Relaxed point defects in Zn4B6O13 (I-43m)

Each is one defect in a periodic cell, named by the atoms that it adds and removes. Nearby atoms may have rearranged, and its site needn't be the most stable one. Unless it was free, the lattice is the bulk crystal's, which may come from another functional.

In in place of one Zn atom (B24InO52Zn15, charge +1), loosely relaxed in r2SCAN:
92
Lattice="-7.4625 -7.4625 0 -7.4625 0 -7.4625 0 -7.4625 -7.4625" pbc="T T T"
In -13.812 -13.818 -13.805
Zn -8.655 -8.656 -13.765
Zn -10.043 -12.329 -12.322
Zn -12.328 -10.045 -12.321
O -8.484 -8.486 -11.822
O -6.421 -6.423 -11.768
O -11.194 -11.198 -11.193
B -7.456 -9.334 -11.184
B -9.331 -7.458 -11.184
B -5.582 -7.486 -11.154
B -7.484 -5.584 -11.154
O -6.403 -8.523 -10.544
O -8.52 -6.406 -10.542
O -8.097 -10.151 -10.144
Zn -10.056 -10.059 -10.05
O -10.149 -8.099 -10.144
O -4.764 -6.834 -10.146
O -6.832 -4.767 -10.146
Zn -12.325 -12.326 -10.039
B -7.456 -11.192 -9.327
B -11.19 -7.458 -9.327
B -3.729 -7.47 -9.318
B -7.469 -3.732 -9.318
Zn -13.77 -8.658 -8.654
Zn -8.653 -13.775 -8.65
Zn -6.326 -8.592 -8.585
Zn -8.589 -6.328 -8.583
O -8.485 -11.83 -8.479
O -6.403 -10.551 -8.516
O -11.825 -8.487 -8.48
O -4.366 -8.513 -8.506
O -10.548 -6.406 -8.515
O -3.11 -6.424 -8.494
O -8.51 -4.369 -8.505
O -6.421 -3.115 -8.495
O -10.149 -10.153 -8.092
O -4.774 -4.777 -8.087
B -9.331 -11.192 -7.451
B -5.582 -11.162 -7.479
B -11.19 -9.335 -7.451
B -3.73 -9.325 -7.464
O -7.456 -7.46 -7.453
B -11.161 -5.584 -7.479
B -9.324 -3.732 -7.464
B -3.736 -5.597 -7.45
B -5.595 -3.738 -7.45
O -4.765 -10.153 -6.827
O -10.151 -4.768 -6.828
O -2.684 -4.778 -6.824
O -4.776 -2.686 -6.822
O -6.421 -11.775 -6.416
O -8.521 -10.549 -6.398
O -10.549 -8.522 -6.399
O -3.111 -8.501 -6.417
O -11.774 -6.423 -6.415
O -4.366 -6.41 -6.404
O -6.409 -4.368 -6.404
O -8.5 -3.114 -6.417
Zn -8.591 -8.591 -6.324
Zn -6.321 -6.321 -6.318
B -7.484 -11.162 -5.578
B -11.161 -7.487 -5.576
B -3.736 -7.457 -5.59
B -7.455 -3.738 -5.59
Zn -2.609 -4.875 -4.868
Zn -4.872 -2.615 -4.867
O -6.833 -10.154 -4.76
O -4.775 -8.094 -4.77
O -10.152 -6.835 -4.76
O -2.684 -6.831 -4.77
O -8.091 -4.778 -4.771
O -0.621 -4.808 -4.8
O -6.827 -2.687 -4.77
O -4.804 -0.627 -4.798
O -8.511 -8.512 -4.363
O -6.409 -6.411 -4.363
B -7.47 -9.325 -3.725
B -9.323 -7.471 -3.725
B -5.595 -7.456 -3.732
B -7.454 -5.597 -3.731
O -3.726 -3.731 -3.725
O -6.422 -8.502 -3.11
O -8.5 -6.425 -3.107
O -4.775 -6.829 -2.68
O -6.827 -4.777 -2.679
O -0.633 -2.682 -2.674
O -2.68 -0.635 -2.674
Zn -4.871 -4.872 -2.606
Zn -2.594 -2.595 -2.586
O -4.804 -4.805 -0.619
O -2.68 -2.682 -0.627
O -0.074 -0.082 -0.072

In in place of one Zn atom (B24InO52Zn15, charge -1), loosely relaxed in r2SCAN:
92
Lattice="-7.4625 -7.4625 0 -7.4625 0 -7.4625 0 -7.4625 -7.4625" pbc="T T T"
In -13.978 -13.981 -13.975
Zn -8.573 -8.576 -13.819
Zn -10.036 -12.325 -12.318
Zn -12.323 -10.039 -12.317
O -8.508 -8.511 -11.829
O -6.377 -6.38 -11.776
O -11.185 -11.189 -11.184
B -7.459 -9.324 -11.19
B -9.322 -7.461 -11.19
B -5.587 -7.441 -11.168
B -7.439 -5.589 -11.169
O -6.418 -8.498 -10.552
O -8.496 -6.421 -10.551
O -8.092 -10.146 -10.137
O -10.144 -8.093 -10.138
O -4.783 -6.819 -10.116
O -6.818 -4.786 -10.116
Zn -12.322 -12.323 -10.034
Zn -10.051 -10.053 -10.044
B -7.458 -11.198 -9.315
B -11.196 -7.46 -9.317
B -3.72 -7.445 -9.313
B -7.443 -3.724 -9.314
Zn -8.572 -13.831 -8.567
Zn -13.828 -8.576 -8.568
Zn -6.308 -8.598 -8.593
Zn -8.595 -6.312 -8.591
O -8.508 -11.837 -8.503
O -6.418 -10.558 -8.491
O -11.835 -8.511 -8.504
O -4.348 -8.494 -8.488
O -10.555 -6.421 -8.49
O -3.106 -6.386 -8.514
O -8.491 -4.353 -8.487
O -6.383 -3.11 -8.516
O -10.144 -10.146 -8.087
O -4.766 -4.769 -8.076
B -9.321 -11.197 -7.454
B -11.195 -9.324 -7.454
B -3.721 -5.594 -7.458
B -5.592 -3.724 -7.458
B -5.586 -11.175 -7.434
B -3.72 -9.319 -7.438
O -7.455 -7.459 -7.45
B -11.173 -5.589 -7.434
B -9.317 -3.723 -7.439
O -4.782 -10.122 -6.813
O -10.119 -4.786 -6.814
O -2.683 -4.766 -6.811
O -4.764 -2.685 -6.811
O -6.376 -11.78 -6.372
O -8.496 -10.558 -6.413
O -10.556 -8.498 -6.414
O -3.106 -8.521 -6.379
O -11.777 -6.379 -6.371
O -4.354 -6.416 -6.41
O -6.415 -4.357 -6.411
O -8.52 -3.11 -6.379
Zn -8.597 -8.598 -6.303
Zn -6.313 -6.314 -6.31
B -7.439 -11.175 -5.581
B -3.723 -7.465 -5.588
B -11.173 -7.442 -5.581
B -7.463 -3.725 -5.588
O -6.819 -10.122 -4.777
O -4.768 -8.083 -4.762
O -10.12 -6.822 -4.778
O -2.684 -6.819 -4.759
Zn -2.572 -4.858 -4.849
O -8.079 -4.769 -4.761
O -0.608 -4.764 -4.757
O -6.816 -2.686 -4.759
Zn -4.855 -2.575 -4.848
O -4.761 -0.612 -4.755
O -8.491 -8.493 -4.344
O -6.416 -6.417 -4.35
B -7.443 -9.32 -3.715
B -5.592 -7.464 -3.717
B -9.318 -7.445 -3.715
B -7.462 -5.594 -3.717
O -3.707 -3.711 -3.705
O -6.383 -8.522 -3.102
O -8.519 -6.386 -3.101
O -4.764 -6.816 -2.679
O -6.814 -4.766 -2.678
O -0.613 -2.725 -2.717
O -2.722 -0.616 -2.717
Zn -4.853 -4.855 -2.567
Zn -2.543 -2.544 -2.539
O -0.678 -0.681 -0.676
O -4.761 -4.763 -0.604
O -2.721 -2.724 -0.609

In in place of one Zn atom (B24InO52Zn15, atomic moments summing to 0.7 μB), relaxed in r2SCAN:
92
Lattice="-7.4625 -7.4625 0 -7.4625 0 -7.4625 0 -7.4625 -7.4625" pbc="T T T"
In -13.92 -13.921 -13.911
Zn -8.639 -8.643 -13.766
Zn -10.042 -12.331 -12.321
Zn -12.327 -10.046 -12.32
O -8.502 -8.507 -11.814
O -6.393 -6.398 -11.777
O -11.188 -11.194 -11.186
B -7.457 -9.331 -11.184
B -9.326 -7.462 -11.184
B -5.584 -7.463 -11.166
B -7.458 -5.59 -11.166
O -6.412 -8.509 -10.55
O -8.504 -6.417 -10.548
O -8.09 -10.147 -10.137
O -10.143 -8.095 -10.137
O -4.77 -6.829 -10.134
O -6.825 -4.775 -10.134
Zn -12.324 -12.328 -10.038
Zn -10.051 -10.056 -10.045
B -7.457 -11.194 -9.321
B -11.189 -7.461 -9.321
B -3.728 -7.463 -9.316
B -7.459 -3.733 -9.316
Zn -8.637 -13.778 -8.632
Zn -13.77 -8.644 -8.636
Zn -6.321 -8.599 -8.593
Zn -8.595 -6.326 -8.59
O -8.502 -11.824 -8.497
O -6.412 -10.558 -8.499
O -11.818 -8.508 -8.498
O -4.361 -8.51 -8.499
O -10.554 -6.417 -8.498
O -3.116 -6.411 -8.502
O -8.504 -4.367 -8.498
O -6.405 -3.123 -8.503
O -10.143 -10.148 -8.086
O -4.772 -4.776 -8.082
B -9.326 -11.194 -7.452
B -5.585 -11.176 -7.453
B -11.189 -9.331 -7.451
B -3.728 -9.325 -7.452
O -7.456 -7.462 -7.453
B -11.171 -5.59 -7.453
B -3.732 -5.597 -7.452
B -9.321 -3.732 -7.453
B -5.592 -3.736 -7.452
O -4.771 -10.144 -6.82
O -10.139 -4.775 -6.821
O -2.684 -4.774 -6.819
O -4.769 -2.688 -6.818
O -6.394 -11.786 -6.388
O -8.505 -10.557 -6.407
O -10.553 -8.509 -6.407
O -3.117 -8.512 -6.4
O -11.781 -6.398 -6.388
O -4.361 -6.413 -6.403
O -6.409 -4.366 -6.404
O -8.508 -3.121 -6.399
Zn -8.596 -8.599 -6.318
Zn -6.319 -6.321 -6.315
B -7.459 -11.175 -5.58
B -11.17 -7.464 -5.58
B -3.732 -7.461 -5.587
B -7.457 -3.736 -5.587
Zn -2.588 -4.871 -4.861
Zn -4.866 -2.593 -4.859
O -6.827 -10.145 -4.764
O -4.772 -8.092 -4.766
O -10.139 -6.831 -4.764
O -2.684 -6.829 -4.764
O -8.086 -4.777 -4.767
O -0.619 -4.782 -4.772
O -6.823 -2.689 -4.764
O -4.777 -0.624 -4.772
O -8.504 -8.509 -4.358
O -6.409 -6.413 -4.357
B -7.459 -9.326 -3.723
B -9.321 -7.464 -3.722
B -5.592 -7.461 -3.727
B -7.457 -5.597 -3.726
O -3.722 -3.728 -3.719
O -6.405 -8.512 -3.113
O -8.507 -6.41 -3.111
O -4.769 -6.827 -2.678
O -6.823 -4.773 -2.678
O -0.625 -2.692 -2.682
O -2.688 -0.63 -2.682
Zn -4.864 -4.868 -2.584
Zn -2.582 -2.586 -2.572
O -4.777 -4.781 -0.614
O -2.688 -2.693 -0.618
O -0.305 -0.315 -0.306

In in place of one Zn atom (B24InO52Zn15, charge +1), loosely relaxed in HSE06:
92
Lattice="-7.4625 -7.4625 0 -7.4625 0 -7.4625 0 -7.4625 -7.4625" pbc="T T T"
In -13.803 -13.806 -13.797
Zn -8.658 -8.659 -13.761
Zn -10.04 -12.335 -12.328
Zn -12.333 -10.042 -12.328
O -8.488 -8.49 -11.812
O -6.419 -6.422 -11.766
O -11.196 -11.198 -11.193
B -7.457 -9.334 -11.184
B -9.331 -7.459 -11.185
B -5.582 -7.487 -11.157
B -7.484 -5.584 -11.158
O -6.402 -8.524 -10.555
O -8.521 -6.404 -10.553
O -8.088 -10.15 -10.142
O -10.148 -8.09 -10.144
O -4.767 -6.844 -10.144
O -6.842 -4.769 -10.145
Zn -12.332 -12.333 -10.035
Zn -10.052 -10.054 -10.046
B -7.457 -11.192 -9.327
B -11.189 -7.459 -9.327
B -3.729 -7.471 -9.318
B -7.468 -3.731 -9.318
Zn -8.657 -13.769 -8.652
Zn -13.765 -8.66 -8.654
Zn -6.32 -8.597 -8.591
Zn -8.595 -6.323 -8.589
O -8.488 -11.82 -8.483
O -6.402 -10.562 -8.517
O -11.816 -8.491 -8.484
O -4.356 -8.516 -8.509
O -10.559 -6.405 -8.515
O -3.119 -6.422 -8.497
O -8.512 -4.359 -8.508
O -6.419 -3.123 -8.498
O -10.148 -10.151 -8.083
O -4.777 -4.779 -8.078
B -9.331 -11.192 -7.452
B -5.582 -11.165 -7.48
B -11.189 -9.334 -7.453
B -3.729 -9.325 -7.464
O -7.457 -7.46 -7.453
B -11.163 -5.585 -7.479
B -9.324 -3.732 -7.464
B -5.595 -3.739 -7.45
B -3.736 -5.597 -7.45
O -4.767 -10.152 -6.838
O -10.15 -4.77 -6.838
O -2.681 -4.781 -6.833
O -4.778 -2.684 -6.833
O -6.419 -11.774 -6.414
O -8.522 -10.561 -6.397
O -10.559 -8.523 -6.398
O -3.12 -8.504 -6.415
O -11.772 -6.421 -6.414
O -4.356 -6.409 -6.402
O -6.408 -4.359 -6.403
O -8.502 -3.122 -6.414
Zn -8.596 -8.596 -6.317
Zn -6.317 -6.318 -6.312
B -7.485 -11.165 -5.578
B -11.163 -7.487 -5.577
B -3.736 -7.457 -5.59
B -7.455 -3.739 -5.59
Zn -2.605 -4.879 -4.872
Zn -4.877 -2.608 -4.871
O -6.843 -10.153 -4.762
O -4.777 -8.085 -4.772
O -10.15 -6.845 -4.763
O -2.681 -6.841 -4.773
O -8.082 -4.78 -4.773
O -0.614 -4.808 -4.8
O -6.838 -2.685 -4.772
O -4.804 -0.618 -4.798
O -8.513 -8.515 -4.352
O -6.408 -6.41 -4.352
B -7.469 -9.325 -3.724
B -9.323 -7.471 -3.725
B -5.595 -7.457 -3.731
B -7.455 -5.597 -3.731
O -3.728 -3.731 -3.725
O -6.419 -8.504 -3.116
O -8.502 -6.422 -3.115
O -4.778 -6.839 -2.677
O -6.837 -4.78 -2.677
O -0.623 -2.68 -2.672
O -2.678 -0.625 -2.673
Zn -4.876 -4.877 -2.601
Zn -2.588 -2.59 -2.582
O -4.804 -4.806 -0.61
O -2.678 -2.681 -0.618
O -0.051 -0.057 -0.048

In in place of one Zn atom (B24InO52Zn15, atomic moments summing to 0.7 μB), loosely relaxed in HSE06:
92
Lattice="-7.4625 -7.4625 0 -7.4625 0 -7.4625 0 -7.4625 -7.4625" pbc="T T T"
In -13.912 -13.913 -13.904
Zn -8.644 -8.648 -13.763
Zn -10.039 -12.336 -12.326
Zn -12.333 -10.043 -12.326
O -8.505 -8.51 -11.805
O -6.392 -6.397 -11.768
O -11.19 -11.194 -11.185
B -7.457 -9.331 -11.184
B -9.326 -7.462 -11.184
B -5.585 -7.464 -11.167
B -7.459 -5.59 -11.167
O -6.41 -8.51 -10.559
O -8.506 -6.415 -10.558
O -8.082 -10.145 -10.135
O -10.141 -8.086 -10.136
O -4.772 -6.84 -10.132
O -6.836 -4.776 -10.134
Zn -12.332 -12.335 -10.034
Zn -10.047 -10.05 -10.04
B -7.457 -11.194 -9.321
B -11.189 -7.463 -9.321
B -3.727 -7.463 -9.316
B -7.458 -3.732 -9.316
Zn -8.642 -13.774 -8.637
Zn -13.767 -8.649 -8.64
Zn -6.315 -8.604 -8.597
Zn -8.6 -6.32 -8.595
O -8.505 -11.814 -8.501
O -6.41 -10.568 -8.501
O -11.809 -8.512 -8.502
O -4.351 -8.513 -8.503
O -10.563 -6.416 -8.5
O -3.126 -6.409 -8.503
O -8.507 -4.357 -8.501
O -6.403 -3.132 -8.505
O -10.141 -10.146 -8.076
O -4.774 -4.779 -8.073
B -9.326 -11.194 -7.452
B -5.585 -11.176 -7.454
B -11.189 -9.331 -7.453
B -3.728 -9.325 -7.453
O -7.457 -7.462 -7.453
B -11.172 -5.59 -7.454
B -3.731 -5.597 -7.451
B -9.321 -3.733 -7.453
B -5.592 -3.737 -7.452
O -4.772 -10.142 -6.831
O -10.137 -4.778 -6.831
O -2.682 -4.775 -6.829
O -4.771 -2.687 -6.828
O -6.392 -11.777 -6.387
O -8.506 -10.567 -6.405
O -10.563 -8.51 -6.406
O -3.126 -8.513 -6.399
O -11.772 -6.396 -6.386
O -4.352 -6.41 -6.401
O -6.407 -4.357 -6.402
O -8.509 -3.131 -6.398
Zn -8.601 -8.604 -6.311
Zn -6.314 -6.318 -6.31
B -7.459 -11.177 -5.58
B -11.171 -7.464 -5.58
B -3.732 -7.461 -5.587
B -7.457 -3.737 -5.587
Zn -2.585 -4.875 -4.866
Zn -4.871 -2.589 -4.865
O -6.837 -10.144 -4.766
O -4.774 -8.082 -4.769
O -10.137 -6.841 -4.767
O -2.683 -6.838 -4.765
O -8.077 -4.78 -4.77
O -0.61 -4.785 -4.775
O -6.833 -2.688 -4.765
O -4.779 -0.615 -4.774
O -8.507 -8.511 -4.347
O -6.407 -6.411 -4.348
B -7.458 -9.326 -3.723
B -9.321 -7.463 -3.723
B -5.592 -7.461 -3.727
B -7.456 -5.597 -3.727
O -3.722 -3.727 -3.718
O -6.403 -8.514 -3.122
O -8.509 -6.408 -3.121
O -4.771 -6.837 -2.677
O -6.833 -4.774 -2.678
O -0.615 -2.689 -2.679
O -2.685 -0.619 -2.68
Zn -4.87 -4.874 -2.58
Zn -2.575 -2.579 -2.567
O -4.779 -4.784 -0.605
O -2.685 -2.69 -0.609
O -0.287 -0.296 -0.286

In in place of one Zn atom (B24InO52Zn15, charge -1), loosely relaxed in HSE06:
92
Lattice="-7.4625 -7.4625 0 -7.4625 0 -7.4625 0 -7.4625 -7.4625" pbc="T T T"
In -13.971 -13.973 -13.967
Zn -8.583 -8.586 -13.817
Zn -10.033 -12.33 -12.323
Zn -12.328 -10.036 -12.322
O -8.51 -8.513 -11.819
O -6.375 -6.378 -11.767
O -11.186 -11.189 -11.182
B -7.458 -9.323 -11.19
B -9.322 -7.461 -11.19
B -5.586 -7.442 -11.169
B -7.44 -5.589 -11.169
O -6.416 -8.5 -10.561
O -8.497 -6.419 -10.56
O -8.081 -10.143 -10.135
O -10.142 -8.083 -10.137
O -4.786 -6.83 -10.114
O -6.829 -4.788 -10.115
Zn -12.328 -12.329 -10.028
Zn -10.044 -10.045 -10.038
B -7.458 -11.198 -9.316
B -11.196 -7.461 -9.317
B -3.721 -7.445 -9.313
B -7.443 -3.724 -9.314
Zn -8.582 -13.826 -8.577
Zn -13.823 -8.586 -8.578
Zn -6.301 -8.603 -8.597
Zn -8.601 -6.304 -8.596
O -8.51 -11.826 -8.506
O -6.416 -10.568 -8.492
O -11.824 -8.514 -8.507
O -4.338 -8.497 -8.49
O -10.565 -6.42 -8.491
O -3.118 -6.384 -8.515
O -8.493 -4.342 -8.489
O -6.38 -3.122 -8.517
O -10.142 -10.144 -8.076
O -4.769 -4.772 -8.066
B -9.321 -11.197 -7.454
B -11.195 -9.324 -7.454
O -7.455 -7.458 -7.451
B -3.722 -5.594 -7.457
B -5.592 -3.725 -7.457
B -5.586 -11.176 -7.435
B -3.72 -9.32 -7.438
B -11.173 -5.589 -7.435
B -9.318 -3.724 -7.438
O -4.785 -10.121 -6.823
O -10.118 -4.788 -6.824
O -2.682 -4.768 -6.82
O -4.766 -2.684 -6.82
O -6.375 -11.773 -6.37
O -8.497 -10.567 -6.412
O -10.565 -8.498 -6.413
O -3.118 -8.522 -6.377
O -11.77 -6.376 -6.369
O -4.346 -6.414 -6.407
O -6.413 -4.348 -6.408
O -8.522 -3.121 -6.376
Zn -8.601 -8.602 -6.296
Zn -6.308 -6.31 -6.303
B -7.44 -11.176 -5.581
B -3.723 -7.464 -5.587
B -11.173 -7.442 -5.581
B -7.461 -3.726 -5.587
Zn -2.569 -4.862 -4.855
Zn -4.859 -2.571 -4.854
O -6.829 -10.122 -4.78
O -4.77 -8.074 -4.765
O -10.118 -6.831 -4.781
O -2.682 -6.828 -4.761
O -8.07 -4.772 -4.765
O -0.6 -4.766 -4.759
O -6.825 -2.685 -4.76
O -4.762 -0.603 -4.758
O -8.493 -8.496 -4.334
O -6.413 -6.416 -4.341
B -7.443 -9.321 -3.716
B -5.592 -7.464 -3.718
B -9.318 -7.445 -3.716
B -7.461 -5.594 -3.718
O -3.708 -3.711 -3.704
O -6.38 -8.524 -3.114
O -8.521 -6.383 -3.113
O -4.766 -6.827 -2.678
O -6.824 -4.767 -2.677
O -0.603 -2.721 -2.714
O -2.719 -0.605 -2.714
Zn -4.859 -4.861 -2.563
Zn -2.536 -2.538 -2.531
O -0.661 -0.664 -0.656
O -4.763 -4.765 -0.596
O -2.718 -2.721 -0.598
